Relaxed structures: R-3c GaF3(10-14) on Fm-3m NaCl(110)

2 cells of GaF3(10-14) on 3 of NaCl(110), with [20-2-1] along [1-1-2]; the film is strained by −0.4% and −4.2% in the plane and +0.8% along its normal. The learned potential PET-MAD placed the film on the substrate, for up to three pairs of terminations. DFT then relaxed up to 6 Å on each side of the interface, with the rest of the substrate held and the rest of the film rigid, and the same atoms of each slab alone.

The interface (30 Cl, 84 F, 28 Ga and 30 Na atoms), relaxed in r2SCAN+rVV10:
172
Lattice="3.9255 5.5514 0 -7.8509 5.5514 0 0 0 50.4" pbc="T T F"
Cl -5.883 5.551 6.512
Cl -1.958 5.551 6.512
Cl 1.968 5.551 6.512
Na -1.967 2.779 6.712
Na 1.958 2.779 6.712
Na -1.967 8.33 6.712
Na -7.845 5.554 8.431
Na -3.919 5.554 8.431
Na 0.006 5.554 8.431
Cl -3.927 2.776 8.525
Cl -0.001 2.776 8.525
Cl -3.927 8.328 8.525
Na -1.966 2.776 10.499
Na 1.959 2.776 10.499
Cl -5.887 5.551 10.451
Cl -1.962 5.551 10.451
Cl 1.964 5.551 10.451
Na -1.966 8.328 10.499
Na 0 0 12.434
Cl -3.925 2.776 12.434
Cl 0 2.776 12.434
Na -3.926 5.551 12.434
Na 0 5.551 12.434
Cl -3.926 8.327 12.434
Na -1.963 2.776 14.396
Na 1.963 2.776 14.396
Cl -5.888 5.551 14.396
Cl -1.963 5.551 14.396
Cl 1.963 5.551 14.396
Na -1.963 8.327 14.396
Na 0 0 16.359
Cl -3.925 2.776 16.359
Cl 0 2.776 16.359
Na -3.926 5.551 16.359
Na 0 5.551 16.359
Cl -3.926 8.327 16.359
Na -1.963 2.776 18.322
Na 1.963 2.776 18.322
Cl -5.888 5.551 18.322
Cl -1.963 5.551 18.322
Cl 1.963 5.551 18.322
Na -1.963 8.327 18.322
Cl -3.909 8.332 20.225
Cl -3.93 2.788 20.333
Na -3.905 5.571 20.299
Na -0.029 5.557 20.293
Na -3.932 11.09 20.298
Cl -0.03 2.771 20.358
Na 1.991 2.84 22.195
Cl -5.852 5.595 22.231
Cl 1.887 5.61 22.225
Na -2.032 2.777 22.339
Cl -1.95 5.501 22.276
Na -1.933 8.294 22.279
Cl -3.924 8.563 23.921
Na -0.038 0.036 24.066
Na -4.153 6.011 24.338
Na -0.139 5.217 24.49
Cl 0.233 2.652 24.715
Cl 0.283 7.743 24.708
F -2.47 4.877 25.224
F 2.132 5.044 25.555
F -5.964 6.048 25.774
F -2.328 7.506 26.112
Ga 1.174 1.868 26.749
Ga -0.684 7.673 26.803
F -5.092 8.416 26.836
F -0.826 5.684 26.944
F -0.417 0.938 27.039
F -4.181 3.961 26.956
Ga 3.048 4.68 27.045
Ga -2.59 5.03 26.996
F 0.338 3.297 27.77
F 0.91 7.225 27.804
F -3.137 9.844 27.77
F -3.602 6.248 27.895
F -2.1 4.014 28.466
F -6.118 6.742 28.485
F 2.146 4.966 28.611
F -1.55 7.839 28.558
Ga -0.531 3.619 29.446
F -0.971 1.815 29.502
F -4.91 4.605 29.488
F -0.212 5.45 29.492
Ga -4.579 6.422 29.505
Ga 1.341 6.458 29.485
F -4.163 8.231 29.497
Ga -2.539 9.141 29.463
F 1.03 3.228 30.406
F -2.966 6.024 30.432
F 0.474 7.815 30.429
F -3.465 10.526 30.404
F -1.49 3.893 31.089
F 1.886 5.646 31.126
F -5.458 6.635 31.147
F -2.042 8.404 31.136
F -0.06 1.504 32.069
Ga 1.52 2.469 32.071
F -3.985 4.279 32.069
Ga -2.406 5.244 32.071
Ga 3.482 5.244 32.068
F -0.827 6.209 32.062
Ga -0.444 8.019 32.068
F -4.752 8.985 32.062
F -2.793 2.076 33.035
F 0.621 3.83 33.031
F -6.718 4.852 33.035
F -3.305 6.606 33.031
F -1.876 4.452 33.72
F 2.555 5.482 33.711
F -5.802 7.228 33.72
F -1.371 8.257 33.711
F -0.68 2.253 34.672
Ga -0.297 4.063 34.679
F -4.605 5.029 34.672
F 0.087 5.875 34.68
Ga -4.222 6.839 34.679
Ga 1.667 6.84 34.681
F -3.838 8.651 34.68
Ga -2.259 9.616 34.681
F -3.158 2.65 35.642
F 1.28 3.671 35.645
F -7.083 5.426 35.642
F -2.646 6.447 35.645
F -1.224 4.301 36.322
F 2.196 6.048 36.331
F -5.149 7.077 36.322
F -1.729 8.823 36.331
Ga -0.15 0.107 37.289
F 0.234 1.919 37.29
Ga -4.075 2.883 37.289
Ga 1.813 2.884 37.292
F -3.692 4.695 37.29
Ga -2.112 5.66 37.292
F -0.533 6.624 37.283
F -4.459 9.4 37.283
F -2.499 2.491 38.256
F 0.915 4.245 38.253
F -6.424 5.267 38.256
F -3.011 7.021 38.253
F -1.606 4.875 38.948
F 2.872 5.885 38.949
F -5.531 7.651 38.948
F -1.053 8.661 38.949
Ga -1.939 1.686 39.899
F -0.368 2.678 39.871
Ga -5.864 4.461 39.899
Ga -0.028 4.502 39.896
F -4.294 5.454 39.871
F 0.377 6.317 39.877
Ga -3.954 7.278 39.896
F -3.548 9.093 39.877
F -2.767 3.091 40.819
F 1.58 4.187 40.794
F -6.692 5.867 40.819
F -2.346 6.963 40.794
F -0.919 4.774 41.583
F 2.541 6.493 41.592
F -4.845 7.55 41.583
F -1.385 9.269 41.592
Ga 0.246 0.546 42.449
F 0.507 2.414 42.37
Ga -3.679 3.322 42.449
Ga 2.087 3.411 42.429
F -3.418 5.189 42.37
Ga -1.838 6.187 42.429
F -0.159 7.043 42.368
F -4.084 9.819 42.368
F 1.633 4.346 43.825
F -2.292 7.122 43.825
F -2.717 3.212 43.882
F -6.642 5.988 43.882

The strained slab of R-3c GaF3(10-14) alone (84 F and 28 Ga atoms), relaxed in r2SCAN+rVV10:
112
Lattice="3.9255 5.5514 0 -7.8509 5.5514 0 0 0 32" pbc="T T F"
F -2.214 3.772 6.9
F 2.045 4.936 6.882
F -6.119 6.491 6.957
F -1.984 7.728 6.967
F -0.445 1.082 8.32
Ga 1.236 1.925 8.294
F -4.362 3.852 8.313
Ga -2.684 4.713 8.277
Ga 3.072 4.808 8.272
F -1.104 5.719 8.312
Ga -0.875 7.583 8.294
F -5.043 8.492 8.316
F 0.316 3.354 9.126
F -3.61 6.126 9.124
F 0.779 7.187 9.124
F -3.137 9.959 9.12
F -2.177 3.948 9.909
F 2.17 5.032 9.899
F -6.118 6.717 9.931
F -1.755 7.796 9.933
F -0.984 1.805 10.825
Ga -0.572 3.62 10.814
F -4.912 4.577 10.829
F -0.248 5.448 10.826
Ga -4.498 6.391 10.814
Ga 1.329 6.438 10.81
F -4.172 8.22 10.835
Ga -2.602 9.213 10.819
F 1.001 3.239 11.755
F -2.924 6.01 11.754
F 0.452 7.796 11.757
F -3.488 10.572 11.752
F -1.501 3.876 12.467
F 1.878 5.649 12.463
F -5.423 6.649 12.462
F -2.055 8.433 12.472
F -0.069 1.503 13.409
Ga 1.51 2.468 13.411
F -3.995 4.279 13.409
Ga -2.416 5.244 13.411
Ga 3.472 5.243 13.408
F -0.836 6.208 13.402
Ga -0.453 8.019 13.408
F -4.762 8.984 13.402
F -2.802 2.075 14.375
F 0.611 3.829 14.371
F -6.728 4.851 14.375
F -3.314 6.605 14.371
F -1.886 4.451 15.06
F 2.545 5.481 15.052
F -5.811 7.227 15.06
F -1.38 8.257 15.052
F -0.69 2.252 16.012
Ga -0.306 4.063 16.019
F -4.615 5.028 16.012
F 0.077 5.875 16.02
Ga -4.232 6.839 16.019
Ga 1.657 6.839 16.021
F -3.848 8.65 16.02
Ga -2.269 9.615 16.021
F -3.167 2.649 16.982
F 1.27 3.671 16.985
F -7.093 5.425 16.982
F -2.655 6.447 16.985
F -1.233 4.301 17.662
F 2.187 6.047 17.671
F -5.159 7.077 17.662
F -1.739 8.823 17.671
F 0.224 1.919 18.63
Ga 1.804 2.883 18.632
F -3.701 4.694 18.63
Ga -2.122 5.659 18.632
Ga 3.766 5.658 18.63
F -0.543 6.624 18.623
Ga -0.16 8.434 18.63
F -4.468 9.399 18.623
F -2.508 2.491 19.596
F 0.905 4.245 19.593
F -6.434 5.266 19.596
F -3.02 7.021 19.593
F -1.616 4.875 20.288
F 2.863 5.884 20.288
F -5.541 7.651 20.288
F -1.063 8.66 20.288
Ga -1.949 1.685 21.239
F -0.378 2.677 21.211
Ga -5.874 4.461 21.239
Ga -0.038 4.502 21.236
F -4.303 5.453 21.211
F 0.368 6.316 21.218
Ga -3.963 7.278 21.236
F -3.558 9.092 21.218
F 1.57 4.187 22.134
F -2.355 6.962 22.134
F -2.776 3.091 22.159
F -6.702 5.867 22.159
F -0.929 4.774 22.923
F 2.531 6.493 22.932
F -4.854 7.549 22.923
F -1.394 9.269 22.932
F 0.498 2.413 23.71
F -3.428 5.189 23.71
F -0.168 7.043 23.708
F -4.094 9.819 23.708
Ga 0.237 0.546 23.789
Ga -3.689 3.321 23.789
Ga 2.078 3.411 23.77
Ga -1.848 6.186 23.77
F -2.726 3.212 25.222
F 1.623 4.345 25.165
F -6.652 5.987 25.222
F -2.302 7.121 25.165
